Relaxed surfaces of Nb6C5H (C2/m)

Miller indices refer to the conventional cell with roughly a = 5.5 Å, b = 9.5 Å, c = 5.5 Å, beta = 109.5°. A slab's termination, or an adsorbate's site, needn't be the most stable one. Unless it was free, the lattice is the bulk crystal's, which may come from another functional.

A (131) slab (25 C, 5 H and 30 Nb atoms), relaxed in r2SCAN:
60
Lattice="7.0692 0 0 2.8311 8.5047 0 0 0 23.892" pbc="T T F"
C 3.893 1.1 7.397
C 6.759 2.507 7.448
C 5.296 5.301 7.379
C 8.173 6.698 7.378
C 3.91 8.159 7.426
H 2.502 3.895 7.519
Nb 5.983 0.342 7.61
Nb 1.751 1.647 7.621
Nb 4.71 3.142 7.589
Nb 7.329 4.687 7.606
Nb 3.262 6.151 7.608
Nb 6.054 7.455 7.605
H 6.016 7.456 9.609
C 6.032 0.354 9.702
Nb 3.909 1.104 9.741
C 1.788 1.764 9.706
Nb 6.759 2.478 9.681
C 4.615 3.185 9.678
C 7.428 4.616 9.697
Nb 5.316 5.277 9.725
C 3.185 6.038 9.674
Nb 8.173 6.729 9.705
Nb 2.46 3.891 9.784
Nb 3.885 8.179 9.765
Nb 3.239 6.036 11.818
Nb 1.838 1.725 11.926
H 6.724 2.479 11.946
C 2.487 3.892 11.928
Nb 7.465 4.712 11.935
C 5.329 5.304 11.927
C 8.14 6.732 11.946
Nb 5.983 0.247 11.957
C 3.892 1.067 11.964
Nb 4.541 3.234 11.966
C 3.881 8.16 11.965
Nb 5.971 7.427 12.074
Nb 3.919 1.068 14.108
Nb 5.325 5.285 14.127
C 6.021 0.343 14.195
C 1.764 1.774 14.214
Nb 6.689 2.481 14.211
C 4.591 3.195 14.186
Nb 2.47 3.855 14.151
C 7.416 4.605 14.19
Nb 8.107 6.734 14.187
C 6.026 7.426 14.218
Nb 3.894 8.186 14.167
H 3.194 6.007 14.283
Nb 6.12 0.272 16.286
Nb 1.669 1.817 16.303
Nb 4.628 3.312 16.271
Nb 7.465 4.617 16.282
Nb 3.156 6.009 16.287
Nb 5.949 7.312 16.284
H 3.878 1.064 16.373
C 6.689 2.452 16.444
C 2.486 3.858 16.495
C 5.3 5.305 16.465
C 8.106 6.765 16.514
C 3.914 8.163 16.513

A (10-1) slab (25 C, 5 H and 30 Nb atoms), relaxed in r2SCAN:
60
Lattice="6.3027 0 0 0 9.5171 0 0 0 23.9831" pbc="T T F"
C 0.01 1.627 7.424
C 3.148 4.759 7.423
C 0.01 7.89 7.424
C 3.157 1.599 7.464
H 6.293 4.759 7.542
C 3.157 7.918 7.464
Nb 1.569 0 7.611
Nb 4.671 3.098 7.626
Nb 4.671 6.419 7.626
Nb 4.754 0 7.65
Nb 1.651 3.08 7.653
Nb 1.651 6.437 7.653
H 1.581 0 9.614
C 4.735 0 9.708
C 4.734 3.142 9.716
C 1.582 3.176 9.745
Nb 3.151 4.759 9.695
C 1.582 6.341 9.745
C 4.734 6.375 9.716
Nb 0 1.623 9.753
Nb 3.174 1.614 9.792
Nb 0 7.894 9.753
Nb 3.174 7.903 9.792
Nb 0.009 4.759 9.877
Nb 4.729 0 11.839
C 0.008 1.589 11.992
C 3.159 1.573 11.992
Nb 1.559 3.099 11.972
Nb 4.759 3.099 12.011
C 0.008 4.759 11.992
H 3.159 4.759 11.992
Nb 1.559 6.418 11.972
Nb 4.759 6.418 12.011
C 0.008 7.928 11.992
C 3.159 7.944 11.992
Nb 1.589 0 12.144
Nb 0.006 4.759 14.106
Nb 0.015 1.623 14.231
Nb 3.144 1.614 14.191
C 4.736 3.176 14.239
C 4.736 6.341 14.239
Nb 0.015 7.894 14.231
Nb 3.144 7.903 14.191
C 1.583 0 14.275
C 1.584 3.142 14.267
Nb 3.167 4.759 14.289
C 1.584 6.375 14.267
H 4.737 0 14.369
Nb 1.564 0 16.333
Nb 4.667 3.08 16.33
Nb 4.667 6.437 16.33
Nb 4.749 0 16.372
Nb 1.647 3.098 16.357
H 0.025 4.759 16.441
Nb 1.647 6.419 16.357
C 3.161 1.599 16.519
C 3.161 7.918 16.519
C 0.006 1.627 16.559
C 3.17 4.759 16.56
C 0.006 7.89 16.559
